SrPb3Ba2B2N6 (I4mm)

This crystal was derived from Sr2CaBN3 (P4/mmm; itself a constructed crystal) by replacing Ca by Ba, then replacing 75% of the Sr by Pb in an ordered pattern.

How was it computed?
r2SCAN: meta-GGA DFT (VASP), gave the structure
HSE06: hybrid DFT (VASP), at the r2SCAN geometry
PBEsol: plane-wave DFT (VASP), relaxed for itself

Computing times, on virtual CPUs of a shared Intel Xeon server
Method | k-points | One run
r2SCAN (VASP) | 4×4×4 | 5.7 min on 2 CPUs
PBEsol (VASP) | 4×4×4 | 5.4 min on 1 CPU
HSE06 (VASP) | 3×3×3 | 6.6 min on 16 CPUs
One run is the wall time to compute the 14-atom cell from scratch, at fixed geometry with those k-points, plus any analysis of its bands, orbitals and charges, which differs between methods.

A machine-learned potential finds that this structure, once disturbed, distorts and gains at least 28 meV per atom. Spin-orbit coupling is left out of the properties listed below, though the crystal holds Pb. Optical values are for the mean permittivity over polarisations, from direct transitions, broadened by 0.1 eV or more, and lack excitons, local fields and phonons. They have a k-mesh of their own (6×6×6), which can leave them a few per cent off. For HSE06 they come from the transitions of r2SCAN, all moved by the difference between the direct gaps, which can jump by a few tenths of an eV where that gap changes its k-point or its bands. The onset of absorption is not the band gap. In tests on known crystals, it was typically 23% too low in PBEsol and 8% too low in r2SCAN, but 9% too high with the hybrid HSE06.

Where are the atoms?
data_SrPb3Ba2B2N6
_symmetry_space_group_name_H-M 'I4mm'
_symmetry_Int_Tables_number 107
_cell_length_a 5.741
_cell_length_b 5.741
_cell_length_c 16.208
_cell_angle_alpha 90
_cell_angle_beta 90
_cell_angle_gamma 90
loop_
_atom_site_label
_atom_site_fract_x
_atom_site_fract_y
_atom_site_fract_z
B1 0 0.5 0.2486
N1 0 0 0.0061
N2 0 0 0.5037
N3 0 0.5 0.1654
N4 0 0.5 0.3319
Ba1 0 0.5 0.0029
Pb1 0 0 0.1429
Pb2 0 0 0.6405
Pb3 0 0 0.359
Sr1 0 0 0.8504

What is known of its stability?
At 0 K, the machine-learned potential PET-MAD-S 1.6 finds it unstable, with imaginary vibration at the zone centre (down to 164i cm⁻¹).

What does the calculation predict?
Property | r2SCAN | HSE06 | PBEsol
Band gap (eV) | 0.51 | 0.77 | 0.20
Formation energy (eV/atom) | −0.523 | n/a | −0.428
Volume per atom (Å³) | 19.08 | n/a | 18.50
Onset of strong absorption (10 per μm), in eV | 2.01 | 2.20 | 1.75

In r2SCAN the gap is indirect; the valence edge is mainly N p and Pb s; the conduction edge is mainly Pb p.